Relaxed structures from a DFT study of the intrinsic stacking fault on (111) in a random zinc-blende InP0.5As0.5 alloy

They can include metastable forms and reference structures, such as a clean host or a free molecule. Learned potentials proposed many of the starting structures, and made any amorphous part.

The alloy (36 As, 72 In and 36 P atoms), relaxed in r2SCAN:
144
Lattice="12.7432 -7.3573 0 0 14.7145 0 2.1239 1.2262 20.8288" pbc="T T T"
In 2.069 1.212 0.412
In 10.681 1.211 0.434
In 6.355 1.288 0.418
In 4.298 4.915 0.382
In 8.461 4.915 0.385
In 6.374 8.524 0.379
In 2.145 8.596 0.438
In 4.188 12.233 0.412
In 8.488 -2.458 0.5
In 12.758 -2.395 0.475
In 12.787 4.935 0.47
In 10.615 8.523 0.477
P 12.725 -2.436 3.039
As 6.38 1.221 3.047
P 10.658 1.206 3
As 4.233 4.901 3.014
As 8.53 4.906 3.017
P 12.743 4.905 3.041
P 2.1 8.59 3.012
As 6.377 8.597 3.022
As 4.219 12.248 3.044
P 8.529 -2.456 3.058
As 2.093 1.225 3.051
P 10.63 8.595 3.052
In 12.736 2.455 3.838
In 12.703 -4.859 3.915
In 6.411 -1.275 3.895
In 10.627 -1.211 3.863
In 8.573 2.417 3.876
In 6.376 6.123 3.909
In 2.074 6.161 3.856
In 10.673 6.167 3.906
In 4.191 9.772 3.933
In 8.539 9.833 3.914
In 4.238 2.448 3.986
In 2.072 13.468 3.964
P 12.751 -4.929 6.495
As 6.34 -1.246 6.535
As 10.62 -1.248 6.509
As 8.502 2.454 6.52
As 12.753 2.48 6.484
As 2.144 6.113 6.498
As 6.371 6.136 6.535
P 10.649 6.171 6.481
P 4.238 9.826 6.51
P 8.509 9.807 6.493
P 2.107 13.513 6.535
P 4.218 2.438 6.561
In 6.37 8.645 7.33
In 10.627 8.597 7.319
In 8.486 -2.506 7.405
In 12.757 -2.52 7.371
In 2.109 1.223 7.397
In 6.325 1.246 7.415
In 10.64 1.221 7.44
In 4.257 4.849 7.446
In 8.569 4.954 7.358
In 12.739 4.97 7.357
In 2.161 8.596 7.374
In 4.167 12.243 7.396
As 12.761 -2.47 10.012
P 8.474 -2.43 9.975
P 2.163 1.226 9.989
P 6.351 1.222 9.988
P 10.604 1.21 10.006
P 4.253 4.86 10.025
As 8.483 4.891 9.998
As 12.765 4.909 10
As 2.111 8.582 10.01
As 6.359 8.6 9.972
As 10.634 8.602 9.964
P 4.233 12.299 9.977
In 6.357 -1.218 10.784
In 10.577 -1.221 10.817
In 8.48 2.387 10.819
In 4.238 9.888 10.836
In 8.495 9.872 10.835
In 12.809 -4.953 10.884
In 4.261 2.432 10.875
In 12.681 2.428 10.898
In 2.186 6.102 10.895
In 6.319 6.113 10.888
In 10.618 6.138 10.881
In 2.168 13.532 10.883
P 12.794 -4.929 13.448
As 6.338 -1.197 13.434
As 10.648 -1.224 13.45
P 4.235 2.45 13.451
As 8.483 2.456 13.456
P 12.746 2.458 13.463
P 2.158 6.112 13.463
P 6.328 6.114 13.464
As 10.642 6.133 13.507
As 4.222 9.801 13.46
As 8.5 9.804 13.46
P 2.116 13.52 13.46
In 10.698 -3.721 14.292
In 4.187 0.033 14.349
In 12.824 0.023 14.277
In 2.132 3.673 14.269
In 6.317 3.692 14.322
In 8.432 7.314 14.318
In 2.081 11.083 14.284
In 6.354 11.052 14.34
In 8.495 -0.009 14.368
In 10.652 3.642 14.363
In 4.241 7.317 14.354
In 12.792 7.394 14.368
As 10.633 -3.693 16.921
P 4.225 0.018 16.925
P 8.475 0.033 16.924
As 12.76 0.019 16.916
As 2.149 3.644 16.907
P 6.369 3.67 16.892
P 10.601 3.67 16.928
P 4.255 7.35 16.929
P 12.759 7.348 16.94
As 2.112 11.043 16.921
As 8.484 7.333 16.954
As 6.35 11.055 16.967
In 6.342 1.238 17.715
In 4.293 4.918 17.746
In 12.767 -2.453 17.804
In 8.507 -2.387 17.769
In 2.118 1.171 17.837
In 10.583 1.247 17.762
In 8.48 4.835 17.778
In 12.69 4.913 17.763
In 10.666 8.548 17.827
In 2.178 8.565 17.841
In 6.329 8.564 17.84
In 4.221 12.334 17.832
P 8.5 4.916 20.35
As 8.488 -2.463 20.396
As 12.759 -2.468 20.438
P 2.103 1.208 20.411
As 6.352 1.229 20.353
As 10.625 1.235 20.399
As 4.252 4.922 20.376
As 12.763 4.921 20.394
P 2.172 8.597 20.415
P 6.359 8.58 20.405
P 10.632 8.569 20.396
P 4.219 12.256 20.404

The alloy (36 As, 72 In and 36 P atoms), relaxed in r2SCAN:
144
Lattice="12.7432 -7.3573 0 0 14.7145 0 -2.1239 1.2262 20.8281" pbc="T T T"
In 2.058 1.212 0.422
In 10.681 1.211 0.438
In 6.353 1.288 0.407
In 4.295 4.917 0.39
In 8.463 4.918 0.384
In 6.373 8.525 0.377
In 2.141 8.595 0.438
In 4.182 12.234 0.416
In 8.484 -2.46 0.502
In 0.011 4.957 0.465
In 10.614 8.522 0.477
In 0.037 12.293 0.472
As 6.382 1.217 3.034
P 10.664 1.207 3.006
P -0.019 4.912 3.027
As 4.233 4.904 3.023
As 8.542 4.913 3.016
P 2.098 8.592 3.012
As 6.384 8.599 3.019
As 4.215 12.249 3.048
P -0.003 12.266 3.043
P 10.636 -6.122 3.053
P 8.532 -2.463 3.061
As 2.08 1.224 3.064
In 2.06 6.16 3.848
In -0.003 9.822 3.847
In 8.55 -4.891 3.918
In 6.414 -1.275 3.889
In 10.636 -1.217 3.852
In 8.571 2.42 3.86
In -0.051 2.503 3.941
In 6.387 6.126 3.906
In 10.679 6.174 3.928
In 4.195 9.769 3.926
In 4.239 2.44 3.97
In 2.065 13.464 3.974
As 10.635 -1.261 6.495
P 2.097 -1.21 6.546
As 6.349 -1.247 6.528
P -0.013 2.44 6.529
P 4.219 2.424 6.541
As 8.495 2.459 6.499
As 2.113 6.111 6.489
As 6.388 6.14 6.53
P 10.656 6.183 6.509
P 4.247 9.821 6.501
P 8.528 9.789 6.497
As 0.014 9.852 6.495
In 6.381 8.65 7.331
In 10.626 -6.121 7.404
In 8.499 -2.518 7.374
In 2.099 1.227 7.378
In 6.331 1.245 7.411
In 10.629 1.211 7.39
In 0.006 4.842 7.441
In 4.248 4.852 7.366
In 8.58 4.946 7.363
In 2.168 8.594 7.362
In 4.175 12.239 7.377
In -0.013 12.333 7.411
P 10.662 -6.129 9.993
As 8.511 -2.467 10.014
P 4.211 -2.425 9.955
P 2.102 1.219 9.961
P 6.343 1.219 9.985
As 10.605 1.219 10.022
P 0.005 4.858 10.021
As 4.218 4.877 10.005
As 8.538 4.908 10.004
As 2.116 8.586 9.995
As 6.387 8.619 9.973
P -0.004 12.314 9.989
In 2.113 -1.206 10.799
In 6.317 -1.215 10.795
In 4.221 2.379 10.827
In 6.37 6.136 10.846
In -0.009 9.892 10.825
In 4.245 9.883 10.838
In 10.682 -1.261 10.9
In 0.02 2.43 10.87
In 8.426 2.425 10.893
In 2.065 6.102 10.907
In 10.671 6.182 10.898
In 8.566 9.768 10.891
As 2.092 -1.193 13.445
As 6.396 -1.221 13.434
P -0.01 2.449 13.448
P 8.547 -4.926 13.453
P 10.653 -1.247 13.466
As 4.232 2.452 13.462
P 8.493 2.457 13.459
P 2.078 6.11 13.478
As 6.392 6.132 13.482
P 10.613 6.165 13.47
As -0.026 9.802 13.453
As 4.25 9.81 13.461
In 6.45 -3.715 14.287
In 10.631 -3.685 14.272
In 8.572 0.022 14.271
In 2.069 3.688 14.33
In 10.574 3.723 14.28
In 4.189 7.315 14.311
In 2.103 11.054 14.342
In -0.059 0.036 14.355
In 4.251 -0.01 14.376
In 6.402 3.646 14.357
In -0.009 7.32 14.356
In 8.538 7.392 14.363
As 10.65 -3.714 16.909
P -0.019 0.018 16.929
P 4.232 0.034 16.931
As 8.516 0.019 16.911
P 2.126 3.669 16.898
P 6.356 3.671 16.924
As 10.612 3.685 16.918
As 4.241 7.334 16.948
P 8.512 7.347 16.936
P 0.011 7.35 16.931
As 6.388 11.023 16.917
As 2.105 11.055 16.969
In 2.096 1.237 17.722
In 0.051 4.918 17.748
In 8.521 -2.453 17.801
In 4.262 -2.386 17.771
In 6.342 1.248 17.761
In 10.675 1.208 17.84
In 4.237 4.838 17.779
In 8.445 4.912 17.759
In 6.421 8.55 17.824
In 10.614 8.528 17.835
In 2.086 8.563 17.84
In -0.026 12.334 17.833
As 8.505 -2.47 20.434
As 2.095 1.23 20.358
As 6.378 1.234 20.399
As 0.004 4.92 20.378
P 4.251 4.92 20.351
As 8.512 4.919 20.391
P -2.079 8.595 20.414
P 2.109 8.58 20.405
P 6.383 8.571 20.393
P 10.593 8.564 20.409
P -0.035 12.256 20.406
As 4.235 12.253 20.397

The alloy (36 As, 72 In and 36 P atoms), relaxed in r2SCAN:
144
Lattice="12.7432 -7.3573 0 0 14.7145 0 0 -2.4524 20.8279" pbc="T T T"
In 2.061 1.204 0.409
In 10.685 1.211 0.437
In 6.355 1.285 0.41
In 4.297 4.916 0.391
In 8.462 4.915 0.384
In 6.373 8.524 0.379
In 2.146 8.596 0.438
In 4.182 12.228 0.422
In 8.485 -2.466 0.495
In 0.015 4.957 0.472
In 10.61 8.52 0.483
In 0.041 12.287 0.469
P 12.725 -2.438 3.035
As 2.081 1.216 3.046
As 6.383 1.216 3.037
P 10.668 1.211 3.004
As 4.233 4.912 3.025
As 8.537 4.916 3.016
P 2.103 8.597 3.012
As 6.377 8.605 3.022
P 0.003 12.261 3.04
P 10.626 -6.122 3.06
As 4.212 -2.473 3.056
P 8.526 -2.466 3.052
In 10.622 -1.215 3.844
In 8.537 -4.886 3.931
In 12.699 -4.86 3.918
In 6.412 -1.281 3.887
In 8.575 2.423 3.856
In 6.386 6.135 3.912
In 2.063 6.173 3.858
In 10.685 6.165 3.918
In 0.004 9.82 3.852
In 2.066 -1.251 3.98
In 4.23 2.442 3.952
In 4.192 9.765 3.952
P 8.507 -4.915 6.515
As 6.345 -1.257 6.526
As 10.61 -1.255 6.486
P 0.003 2.426 6.499
P 4.205 2.424 6.52
As 8.504 2.458 6.494
As 2.122 6.135 6.5
As 6.388 6.152 6.537
P 10.671 6.167 6.495
P 4.239 9.815 6.532
As 0.024 9.851 6.502
P 2.1 -1.21 6.554
In 10.629 -6.124 7.34
In 8.585 4.95 7.345
In 4.173 -2.475 7.392
In 8.491 -2.508 7.415
In 12.739 -2.52 7.363
In 2.105 1.222 7.398
In 6.321 1.247 7.36
In 10.642 1.214 7.393
In 4.251 4.842 7.355
In 2.16 8.607 7.432
In 6.37 8.651 7.385
In 0 12.327 7.428
As 10.634 -6.136 9.989
P 4.217 -2.464 9.971
P 8.475 -2.473 9.988
As 12.725 -2.466 10.001
P 2.122 1.192 9.992
As 6.336 1.21 10
As 10.653 1.218 10.027
As 4.237 4.896 9.99
As 8.529 4.928 9.982
P 2.132 8.628 10.004
P 6.351 8.633 9.962
P 0.041 12.272 10.01
In 8.455 -4.893 10.823
In 6.347 -1.299 10.803
In 2.112 6.2 10.821
In 6.375 6.206 10.803
In 4.245 9.83 10.815
In 10.553 -1.268 10.9
In 2.142 -1.233 10.865
In 0.06 2.419 10.897
In 4.18 2.421 10.913
In 8.49 2.452 10.865
In 10.691 6.103 10.896
In 0.054 9.857 10.89
P 2.115 -1.223 13.444
As 6.357 -1.225 13.445
As 2.096 6.119 13.45
As 6.375 6.13 13.436
As 8.526 -4.902 13.454
P 10.619 -1.228 13.464
P 0.034 2.43 13.463
P 4.199 2.429 13.482
As 8.514 2.451 13.495
P 12.737 2.485 13.465
P 10.672 6.117 13.456
As 4.219 9.842 13.456
In 10.702 -3.659 14.283
In 0.014 -0.004 14.276
In 4.197 0.007 14.33
In 12.699 0.044 14.28
In 6.309 3.641 14.307
In 8.569 7.315 14.291
In 4.23 7.367 14.334
In 6.377 -3.682 14.375
In 8.525 -0.039 14.358
In 2.113 3.64 14.358
In 10.664 3.716 14.358
In 2.063 11.076 14.35
As 10.64 -3.657 16.92
P 6.356 -3.639 16.93
As 0.03 -0.032 16.911
P 4.249 -0.008 16.899
P 8.478 -0.006 16.925
As 12.734 0.01 16.918
P 2.133 3.675 16.933
As 6.362 3.66 16.946
P 10.633 3.672 16.933
As 8.508 7.347 16.921
P 2.102 11.059 16.926
As 4.227 7.377 16.962
In 4.219 -2.441 17.721
In 10.645 -6.131 17.803
In 8.465 -2.427 17.765
In 2.174 1.242 17.75
In 6.359 1.162 17.778
In 10.567 1.237 17.757
In 0.056 4.89 17.844
In 4.208 4.887 17.84
In 8.542 4.873 17.825
In 12.734 4.851 17.835
In 2.099 8.658 17.827
In 6.382 8.653 17.767
As 10.634 -6.153 20.436
As 4.224 -2.457 20.357
As 8.505 -2.447 20.402
As 2.131 1.238 20.38
P 6.375 1.237 20.351
As 10.637 1.239 20.389
P 0.049 4.916 20.417
P 4.234 4.9 20.405
P 8.506 4.889 20.394
P 12.713 4.881 20.409
P 2.092 8.574 20.4
As 6.357 8.571 20.394

The alloy (36 As, 72 In and 36 P atoms), relaxed in r2SCAN:
144
Lattice="12.7432 -7.3573 0 0 14.7145 0 -2.1239 1.2262 20.8284" pbc="T T T"
In 2.061 1.208 0.414
In 10.686 1.212 0.429
In 6.355 1.287 0.42
In 4.298 4.913 0.383
In 8.466 4.914 0.387
In 6.373 8.522 0.372
In 2.149 8.592 0.438
In 4.187 12.232 0.433
In 8.485 -2.46 0.497
In 0.012 4.957 0.474
In 10.614 8.522 0.477
In 0.043 12.291 0.466
As 6.375 1.224 3.048
P 10.667 1.214 2.997
P -0.028 4.917 3.038
As 4.23 4.905 3.015
As 8.537 4.911 3.02
P 2.107 8.591 3.012
As 6.378 8.598 3.015
P 0 12.266 3.037
P 10.626 -6.119 3.054
P 8.525 -2.46 3.054
As 2.074 1.222 3.053
As 4.219 12.249 3.067
In 10.619 -1.206 3.846
In 2.062 6.16 3.842
In 0.005 9.82 3.836
In 8.537 -4.886 3.91
In 6.419 -1.27 3.899
In 8.575 2.416 3.859
In -0.053 2.499 3.928
In 6.381 6.128 3.9
In 10.681 6.171 3.909
In 4.199 9.767 3.938
In 4.221 2.445 3.965
In 2.065 13.467 3.971
P 8.51 -4.911 6.483
As 10.61 -1.251 6.482
P 2.097 -1.21 6.536
As 6.361 -1.244 6.534
P -0.012 2.432 6.507
P 4.198 2.436 6.529
As 8.51 2.454 6.493
As 2.126 6.105 6.475
As 6.384 6.141 6.517
P 10.661 6.172 6.48
As 0.024 9.848 6.476
P 4.255 9.82 6.51
In 6.315 3.641 7.342
In 8.565 7.382 7.322
In 10.621 -3.736 7.36
In -0.002 0.011 7.389
In 4.193 0.011 7.373
In 8.505 -0.002 7.447
In 2.088 3.628 7.4
In 10.627 3.765 7.36
In -0.002 7.361 7.359
In 4.234 7.403 7.362
In 6.391 10.968 7.379
In 2.182 11.077 7.379
P 4.229 -0.014 9.948
P 6.367 -3.669 9.96
As 10.621 -3.684 10.005
P 0.022 0.011 9.975
P 8.483 -0.007 10.017
P 2.105 3.64 9.985
As 6.353 3.631 9.978
As 10.636 3.708 10.002
As 0.004 7.35 9.992
As 4.223 7.361 9.998
As 8.526 7.377 9.967
P 2.157 11.078 9.95
In 2.127 -1.214 10.795
In 6.346 -1.223 10.773
In 4.19 2.398 10.822
In 6.388 6.118 10.839
In 0.083 9.845 10.813
In 4.247 9.872 10.814
In 10.58 -1.199 10.893
In 0.035 2.416 10.888
In 8.502 2.41 10.891
In 2.11 6.049 10.897
In 10.681 6.188 10.912
In 8.439 9.839 10.883
As 2.088 -1.197 13.447
As 6.399 -1.221 13.425
As -0.01 9.794 13.448
P 8.515 -4.909 13.451
P 10.636 -1.235 13.464
P -0.013 2.451 13.468
As 4.23 2.457 13.464
P 8.513 2.456 13.464
P 2.086 6.092 13.476
As 6.397 6.126 13.48
P 10.613 6.17 13.486
As 4.249 9.804 13.45
In 6.429 -3.705 14.307
In 10.614 -3.678 14.254
In 8.565 0.026 14.29
In 6.412 3.641 14.349
In 10.592 3.723 14.282
In -0.005 7.311 14.341
In 4.191 7.309 14.306
In 2.11 11.049 14.345
In -0.058 0.037 14.366
In 4.251 -0.01 14.363
In 2.069 3.681 14.351
In 8.532 7.404 14.355
As 10.641 -3.711 16.896
P -0.02 0.019 16.938
P 4.231 0.037 16.922
As 8.51 0.023 16.925
P 2.123 3.668 16.914
P 6.358 3.672 16.918
As 10.617 3.686 16.921
P 0.009 7.346 16.92
As 4.241 7.333 16.945
P 8.509 7.353 16.93
As 6.378 11.028 16.933
As 2.105 11.054 16.97
In 2.098 1.234 17.728
In 0.042 4.917 17.748
In 8.519 -2.452 17.803
In 4.255 -2.379 17.777
In 10.679 1.206 17.839
In 6.335 1.253 17.766
In 4.24 4.837 17.779
In 8.446 4.915 17.75
In 6.418 8.549 17.826
In 10.61 8.532 17.831
In 2.083 8.56 17.833
In -0.022 12.334 17.84
As 8.509 -2.471 20.436
As 2.102 1.224 20.364
As 6.379 1.236 20.402
As 0.003 4.918 20.378
P 4.256 4.915 20.352
As 8.517 4.92 20.383
P -2.072 8.592 20.414
P 2.112 8.575 20.398
P 6.385 8.567 20.395
P 10.593 8.563 20.406
P -0.026 12.254 20.411
As 4.235 12.252 20.401

The alloy (36 As, 72 In and 36 P atoms), relaxed in r2SCAN:
144
Lattice="12.7432 -7.3573 0 0 14.7145 0 0 -2.4524 20.828" pbc="T T T"
In 2.058 1.208 0.419
In 10.685 1.217 0.433
In 6.355 1.289 0.417
In 4.296 4.918 0.39
In 8.465 4.916 0.386
In 6.372 8.526 0.374
In 2.149 8.594 0.435
In 4.185 12.235 0.424
In 8.481 -2.458 0.497
In 0.011 4.958 0.474
In 10.611 8.525 0.476
In 0.044 12.293 0.466
P 12.717 -2.446 3.039
As 6.381 1.22 3.045
P 10.668 1.214 3
As 4.229 4.902 3.023
As 8.542 4.909 3.02
P 2.11 8.585 3.009
As 6.377 8.596 3.017
P 0.006 12.263 3.038
P 10.626 -6.122 3.052
As 4.22 -2.468 3.058
P 8.523 -2.462 3.056
As 2.076 1.213 3.057
In 10.621 -1.208 3.841
In 0.012 9.817 3.831
In 8.537 -4.888 3.911
In 12.692 -4.865 3.927
In 6.415 -1.271 3.897
In 8.575 2.417 3.865
In 6.384 6.123 3.898
In 2.059 6.158 3.852
In 10.686 6.17 3.91
In 4.196 9.768 3.935
In 2.071 -1.254 3.98
In 4.226 2.437 3.96
P 8.508 -4.91 6.483
P 12.733 -4.933 6.506
P 2.102 -1.215 6.548
As 6.348 -1.239 6.532
As 10.614 -1.246 6.475
P 4.2 2.426 6.523
As 8.506 2.458 6.498
As 2.117 6.11 6.488
As 6.384 6.138 6.514
P 10.667 6.172 6.482
P 4.244 9.831 6.506
As 0.033 9.852 6.469
In 10.626 -3.732 7.348
In 6.304 3.638 7.348
In 10.637 3.76 7.349
In 4.238 7.414 7.344
In 8.566 7.379 7.316
In 6.384 -3.742 7.368
In 0.006 0.006 7.402
In 4.187 0.013 7.402
In 8.501 -0.009 7.43
In 12.733 0.021 7.374
In 2.095 3.619 7.386
In 2.175 11.079 7.407
P 6.351 -3.661 9.945
As 10.629 -3.676 9.99
P 0.038 0.004 9.992
P 4.221 -0.012 9.985
P 8.475 -0.02 9.996
As 12.734 0.019 10.01
P 2.117 3.624 9.967
As 6.336 3.622 9.986
As 10.649 3.695 9.988
As 4.23 7.382 9.975
As 8.528 7.373 9.958
P 2.145 11.078 9.986
In 8.434 -4.863 10.832
In 6.348 -1.226 10.783
In 8.509 2.4 10.842
In 2.117 6.046 10.815
In 6.379 6.118 10.817
In 4.246 9.88 10.832
In 2.133 -1.223 10.862
In 10.567 -1.196 10.894
In 0.039 2.422 10.872
In 4.181 2.397 10.886
In 10.684 6.171 10.887
In 0.076 9.86 10.898
P 2.107 -1.221 13.449
As 6.359 -1.212 13.437
As 8.518 -4.892 13.467
P 10.623 -1.212 13.466
P 0.031 2.435 13.451
P 4.198 2.422 13.467
As 8.522 2.444 13.482
As 2.098 6.09 13.45
As 6.38 6.111 13.453
P 10.666 6.13 13.455
P 0 9.844 13.476
As 4.216 9.848 13.474
In 10.702 -3.649 14.274
In 0.008 0.005 14.275
In 4.194 0.006 14.328
In 12.71 0.041 14.279
In 6.311 3.621 14.307
In 10.664 3.722 14.347
In 8.564 7.321 14.297
In 4.23 7.358 14.32
In 6.373 -3.667 14.381
In 8.527 -0.036 14.365
In 2.115 3.622 14.367
In 2.061 11.083 14.364
As 10.641 -3.655 16.914
P 6.354 -3.634 16.934
As 0.027 -0.031 16.911
P 4.248 -0.01 16.898
P 8.479 -0.007 16.929
As 12.741 0.005 16.918
As 6.364 3.649 16.945
P 2.133 3.663 16.938
P 10.633 3.673 16.924
As 8.506 7.345 16.926
P 2.101 11.059 16.937
As 4.226 7.372 16.952
In 4.218 -2.438 17.728
In 10.642 -6.128 17.802
In 8.467 -2.428 17.767
In 2.173 1.234 17.758
In 6.359 1.156 17.784
In 10.572 1.238 17.75
In 0.058 4.886 17.845
In 4.21 4.883 17.833
In 8.542 4.868 17.823
In 12.731 4.852 17.834
In 2.103 8.655 17.831
In 6.377 8.653 17.764
As 10.629 -6.145 20.436
As 4.223 -2.448 20.364
As 8.504 -2.441 20.403
As 2.128 1.24 20.386
P 6.376 1.241 20.355
As 10.641 1.246 20.383
P 0.049 4.918 20.418
P 4.236 4.9 20.398
P 8.506 4.891 20.393
P 12.714 4.887 20.407
P 2.097 8.577 20.404
As 6.356 8.576 20.391

The alloy (36 As, 72 In and 36 P atoms), relaxed in r2SCAN:
144
Lattice="12.7432 -7.3573 0 0 14.7145 0 2.1239 1.2262 20.8285" pbc="T T T"
In 2.061 1.208 0.415
In 10.682 1.212 0.433
In 6.351 1.286 0.413
In 4.294 4.912 0.384
In 8.462 4.914 0.385
In 6.369 8.523 0.374
In 2.147 8.591 0.438
In 4.186 12.232 0.425
In 8.481 -2.459 0.499
In 12.753 -2.402 0.471
In 12.784 4.935 0.473
In 10.612 8.524 0.478
P 12.72 -2.441 3.036
As 6.379 1.225 3.042
P 10.668 1.216 3
As 4.231 4.901 3.017
As 8.542 4.913 3.018
P 12.748 4.91 3.043
P 2.111 8.587 3.012
As 6.376 8.599 3.017
P 8.527 -2.458 3.058
As 2.083 1.218 3.055
P 10.631 8.598 3.054
As 4.223 12.246 3.059
In 10.626 -1.204 3.845
In 12.755 2.462 3.831
In 2.064 6.157 3.849
In 12.699 -4.86 3.925
In 6.416 -1.268 3.893
In 8.574 2.421 3.862
In 6.383 6.125 3.892
In 10.684 6.175 3.913
In 4.196 9.768 3.943
In 8.537 9.827 3.909
In 4.228 2.442 3.969
In 2.075 13.463 3.974
P 12.742 -4.928 6.503
As 6.344 -1.24 6.526
As 10.617 -1.245 6.48
P 4.199 2.433 6.535
As 8.499 2.462 6.495
As 12.778 2.491 6.469
As 2.124 6.105 6.485
As 6.378 6.136 6.507
P 10.66 6.173 6.484
P 4.243 9.824 6.517
P 8.504 9.799 6.48
P 2.105 13.499 6.54
In 10.624 -3.741 7.334
In 10.636 3.755 7.342
In 8.554 7.373 7.322
In 4.186 0.016 7.399
In 8.494 -0.007 7.417
In 12.747 0.016 7.372
In 2.096 3.627 7.41
In 6.303 3.647 7.361
In 4.239 7.403 7.359
In 12.751 7.365 7.382
In 6.384 10.973 7.366
In 2.175 11.082 7.409
P 6.352 11.058 9.943
As 10.624 -3.689 9.971
P 4.219 -0.008 9.981
P 8.465 -0.013 9.981
As 12.756 0.013 10.008
P 2.119 3.638 9.998
As 6.336 3.641 10.001
As 10.649 3.692 9.979
As 4.237 7.365 9.994
As 8.507 7.361 9.966
P 12.784 7.364 9.966
P 2.147 11.085 9.989
In 6.343 -1.22 10.782
In 10.568 -1.198 10.83
In 8.506 2.403 10.836
In 8.431 9.845 10.825
In 4.25 9.87 10.814
In 12.776 -4.944 10.862
In 4.192 2.396 10.889
In 12.818 2.499 10.885
In 2.127 6.057 10.886
In 6.374 6.118 10.903
In 10.688 6.178 10.851
In 2.126 13.505 10.86
P 12.782 -4.925 13.437
As 6.333 -1.198 13.439
As 4.223 9.797 13.449
P 2.105 13.517 13.45
As 10.648 -1.218 13.466
P 4.221 2.446 13.468
As 8.495 2.46 13.474
P 12.774 2.471 13.46
P 2.151 6.101 13.46
P 6.34 6.108 13.48
As 10.65 6.14 13.488
As 8.484 9.802 13.458
In 10.686 -3.721 14.285
In 4.176 0.026 14.347
In 12.83 0.033 14.273
In 2.117 3.669 14.279
In 6.316 3.684 14.324
In 4.241 7.311 14.341
In 8.442 7.314 14.322
In 2.096 11.09 14.3
In 6.347 11.051 14.345
In 8.491 -0.008 14.374
In 10.673 3.65 14.353
In 12.79 7.399 14.365
As 10.631 -3.693 16.917
P 4.223 0.016 16.925
P 8.475 0.037 16.929
As 12.764 0.026 16.913
As 2.145 3.645 16.914
P 6.37 3.668 16.895
P 10.61 3.675 16.921
P 4.256 7.348 16.92
P 12.761 7.352 16.937
As 2.123 11.046 16.933
As 8.493 7.332 16.957
As 6.35 11.055 16.971
In 6.338 1.236 17.719
In 4.294 4.917 17.745
In 8.507 -2.385 17.769
In 12.762 -2.448 17.801
In 2.118 1.171 17.838
In 10.587 1.252 17.759
In 8.485 4.832 17.776
In 12.695 4.917 17.761
In 2.183 8.564 17.843
In 6.331 8.56 17.833
In 10.67 8.551 17.83
In 4.227 12.337 17.845
P 8.498 4.914 20.349
As 8.481 -2.464 20.395
As 12.75 -2.469 20.435
P 2.096 1.205 20.411
As 6.344 1.224 20.357
As 10.624 1.235 20.398
As 4.248 4.917 20.376
As 12.762 4.921 20.391
P 2.171 8.593 20.417
P 6.356 8.574 20.398
P 10.63 8.568 20.398
P 4.218 12.254 20.415
